Relaxed structures: P63mc PbI2(0001) on Cmcm TlI(010)

4 cells of PbI2(0001) on 3 of TlI(010), with [11-20] along [100]; the film is strained by +0.5% and −1.2% in the plane and +0.4% along its normal. The learned potential PET-MAD placed the film on the substrate, for up to three pairs of terminations. DFT then relaxed up to 6 Å on each side of the interface, with the rest of the substrate held and the rest of the film rigid, and the same atoms of each slab alone.

The interface (50 I, 16 Pb and 18 Tl atoms), relaxed in r2SCAN+rVV10:
84
Lattice="4.5926 0 0 0 15.6457 0 0 0 60.48" pbc="T T F"
Tl 2.294 3.899 7.713
Tl 2.294 9.115 7.713
Tl 2.294 14.33 7.713
I 4.587 1.3 8.071
I 4.587 6.515 8.071
I 4.587 11.73 8.071
I 2.303 3.916 11.023
I 2.303 9.131 11.023
I 2.303 14.346 11.023
Tl 0.001 1.306 11.386
Tl 0.001 6.522 11.386
Tl 0.001 11.737 11.386
Tl 0 3.911 14.124
Tl 0 9.127 14.124
Tl 0 14.342 14.124
I 2.296 1.304 14.523
I 2.296 6.519 14.523
I 2.296 11.734 14.523
I 0 3.911 17.446
I 0 9.127 17.446
I 0 14.342 17.446
Tl 2.296 1.304 17.844
Tl 2.296 6.519 17.844
Tl 2.296 11.734 17.844
Tl 2.299 3.897 20.469
Tl 2.297 9.137 20.649
Tl 2.296 14.318 20.653
I 0.001 1.283 20.937
I 0.001 6.517 20.908
I 4.592 11.725 21.047
I 2.295 3.895 23.744
I 2.293 9.088 24.002
I 2.293 14.346 24.007
Tl 4.591 1.331 24.213
Tl 4.591 6.457 24.176
Tl 4.587 11.714 24.348
I 2.28 11.601 27.643
I 2.275 3.772 27.706
I 4.575 7.704 27.697
I 4.576 15.498 27.68
Pb 2.279 1.148 29.569
Pb 4.572 5.061 29.589
Pb 2.278 8.988 29.568
Pb 4.577 12.878 29.555
I 2.28 14.148 31.446
I 4.575 2.43 31.462
I 2.276 6.367 31.463
I 4.575 10.267 31.461
I 2.278 3.704 34.775
I 4.574 7.615 34.775
I 2.278 11.527 34.775
I 4.574 15.438 34.775
Pb 4.572 2.418 36.668
Pb 2.276 6.33 36.668
Pb 4.572 10.241 36.668
Pb 2.276 14.152 36.668
I 2.278 1.127 38.56
I 4.574 5.039 38.56
I 2.278 8.95 38.56
I 4.574 12.862 38.56
I 2.279 3.742 41.863
I 4.575 7.654 41.863
I 2.279 11.565 41.863
I 4.575 15.476 41.863
Pb 2.28 1.119 43.754
Pb 4.576 5.03 43.754
Pb 2.28 8.942 43.754
Pb 4.576 12.853 43.754
I 4.574 2.412 45.641
I 2.277 6.323 45.641
I 4.574 10.235 45.641
I 2.277 14.146 45.641
I 2.282 3.696 48.948
I 4.579 7.608 48.948
I 2.282 11.519 48.948
I 4.579 15.431 48.948
Pb 4.574 2.407 50.838
Pb 2.278 6.318 50.838
Pb 4.574 10.229 50.838
Pb 2.278 14.141 50.838
I 2.275 1.113 52.738
I 4.572 5.024 52.738
I 2.275 8.936 52.738
I 4.572 12.847 52.738

The strained slab of P63mc PbI2(0001) alone (32 I and 16 Pb atoms), relaxed in r2SCAN+rVV10:
48
Lattice="4.5926 0 0 0 15.6457 0 0 0 38.4" pbc="T T F"
I 2.278 3.759 6.665
I 4.57 7.671 6.663
I 2.282 11.584 6.661
I 4.573 15.493 6.661
Pb 2.276 1.136 8.557
Pb 4.573 5.05 8.558
Pb 2.274 8.959 8.557
Pb 4.577 12.871 8.557
I 4.57 2.422 10.444
I 2.276 6.333 10.446
I 4.569 10.246 10.446
I 2.279 14.156 10.443
I 2.279 3.698 13.777
I 4.575 7.61 13.777
I 2.279 11.521 13.777
I 4.575 15.432 13.777
Pb 4.573 2.412 15.669
Pb 2.277 6.324 15.669
Pb 4.573 10.235 15.669
Pb 2.277 14.147 15.669
I 2.279 1.122 17.561
I 4.575 5.033 17.561
I 2.279 8.945 17.561
I 4.575 12.856 17.561
I 2.279 3.736 20.864
I 4.576 7.648 20.864
I 2.279 11.559 20.864
I 4.576 15.471 20.864
Pb 2.281 1.113 22.755
Pb 4.577 5.025 22.755
Pb 2.281 8.936 22.755
Pb 4.577 12.848 22.755
I 4.575 2.406 24.643
I 2.278 6.318 24.643
I 4.575 10.229 24.643
I 2.278 14.14 24.643
I 2.283 3.691 27.95
I 4.579 7.602 27.95
I 2.283 11.514 27.95
I 4.579 15.425 27.95
Pb 4.575 2.401 29.84
Pb 2.279 6.312 29.84
Pb 4.575 10.224 29.84
Pb 2.279 14.135 29.84
I 2.276 1.107 31.739
I 4.573 5.019 31.739
I 2.276 8.93 31.739
I 4.573 12.842 31.739
